Relaxed structures: La2NiGa6

Films of La2NiGa6 were cut with (110), (111) or (311) faces. Each has the bulk's composition, and bare surfaces. Indices refer to the conventional cell of the ordered crystal (Fm-3m). The in-plane lattice was held at the bulk's, and all atoms relaxed.

The (110) surface of La2NiGa6 (Fm-3m), 9.4 Å film, relaxed in r2SCAN:
27
Lattice="6.3027 0 0 0 8.9133 0 0 0 21.9943" pbc="T T F"
Ga 1.809 0 6.598
Ga 4.493 0 6.598
Ga 3.151 2.082 7.676
Ga 3.151 6.831 7.676
La 0 2.237 7.775
La 0 6.676 7.775
Ni 3.151 4.457 8.274
Ga 1.805 0 9.235
Ga 4.498 0 9.235
Ga 1.294 4.457 9.616
Ga 5.008 4.457 9.616
Ni 0 0 10.997
La 3.151 2.258 10.997
Ga 0 2.45 10.997
Ga 0 6.463 10.997
La 3.151 6.656 10.997
Ga 1.294 4.457 12.378
Ga 5.008 4.457 12.378
Ga 1.805 0 12.759
Ga 4.498 0 12.759
Ni 3.151 4.457 13.72
La 0 2.237 14.219
La 0 6.676 14.219
Ga 3.151 2.082 14.319
Ga 3.151 6.831 14.319
Ga 1.809 0 15.396
Ga 4.493 0 15.396

The (110) surface of La2NiGa6 (Fm-3m), 9.4 Å film, relaxed in PBEsol:
27
Lattice="6.2395 0 0 0 8.8239 0 0 0 21.9943" pbc="T T F"
Ga 1.754 0 6.629
Ga 4.486 0 6.629
Ga 3.12 2.057 7.713
Ga 3.12 6.767 7.713
La 0 2.234 7.82
La 0 6.59 7.82
Ni 3.12 4.412 8.251
Ga 1.767 0 9.264
Ga 4.473 0 9.264
Ga 1.298 4.412 9.633
Ga 4.941 4.412 9.633
Ni 0 0 10.997
La 3.12 2.229 10.997
Ga 0 2.412 10.997
Ga 0 6.412 10.997
La 3.12 6.595 10.997
Ga 1.298 4.412 12.361
Ga 4.941 4.412 12.361
Ga 1.767 0 12.731
Ga 4.473 0 12.731
Ni 3.12 4.412 13.743
La 0 2.234 14.174
La 0 6.59 14.174
Ga 3.12 2.057 14.281
Ga 3.12 6.767 14.281
Ga 1.754 0 15.365
Ga 4.486 0 15.365

The (311) surface of La2NiGa6 (Fm-3m), 10.6 Å film, relaxed in r2SCAN:
36
Lattice="6.3027 0 0 -3.1513 10.4518 0 0 0 22.4674" pbc="T T F"
Ga 1.715 4.916 6.543
Ga 4.588 4.916 6.543
Ga 3.151 2.849 6.629
La 0 10.024 6.641
Ga 3.151 9.634 6.77
La 0 2.328 7.417
Ga -1.829 7.495 7.591
Ga 1.829 7.495 7.591
Ni 0 5.982 7.735
Ga -1.799 10.279 9.153
Ga 1.799 10.279 9.153
La 3.151 4.977 9.419
Ga 0 4.58 9.675
Ga 3.151 8.097 9.931
Ga 1.372 2.391 10.399
Ga 4.931 2.391 10.399
La 0 7.696 10.353
Ni 3.151 0.742 10.457
Ni 3.151 6.859 12.01
Ga -1.372 5.21 12.068
Ga 1.372 5.21 12.068
La 3.151 10.357 12.114
Ga 0 9.956 12.537
Ga 0 3.021 12.793
La 3.151 2.624 13.048
Ga -1.352 7.774 13.314
Ga 1.352 7.774 13.314
Ni 0 1.619 14.732
Ga 1.829 0.106 14.876
Ga 4.474 0.106 14.876
La 0 5.274 15.051
Ga 0 8.419 15.698
Ga 3.151 4.752 15.838
La 3.151 8.029 15.827
Ga 1.715 2.685 15.924
Ga 4.588 2.685 15.924

The (311) surface of La2NiGa6 (Fm-3m), 10.6 Å film, relaxed in PBEsol:
36
Lattice="6.2395 0 0 -3.1197 10.347 0 0 0 22.4674" pbc="T T F"
Ga 1.7 4.799 6.636
Ga 4.539 4.799 6.636
La 0 9.848 6.648
Ga 3.12 9.534 6.777
Ga 3.12 2.681 6.952
La 0 2.264 7.501
Ga -1.8 7.426 7.653
Ga 1.8 7.426 7.653
Ni 0 5.911 7.779
Ga -1.762 10.127 9.138
Ga 1.762 10.127 9.138
La 3.12 4.946 9.459
Ga 0 4.541 9.695
Ga 3.12 7.995 9.977
Ni 3.12 0.728 10.433
Ga 1.381 2.383 10.393
Ga 4.859 2.383 10.393
La 0 7.607 10.397
Ni 3.12 6.797 12.034
Ga -1.381 5.142 12.075
Ga 1.381 5.142 12.075
La 3.12 10.265 12.071
Ga 0 9.877 12.491
Ga 0 2.984 12.773
La 3.12 2.579 13.009
Ga -1.358 7.745 13.329
Ga 1.358 7.745 13.329
Ni 0 1.614 14.688
Ga 1.8 0.099 14.815
Ga 4.44 0.099 14.815
La 0 5.261 14.966
Ga 3.12 4.845 15.515
Ga 0 8.338 15.69
Ga 1.7 2.726 15.831
Ga 4.539 2.726 15.831
La 3.12 8.024 15.819
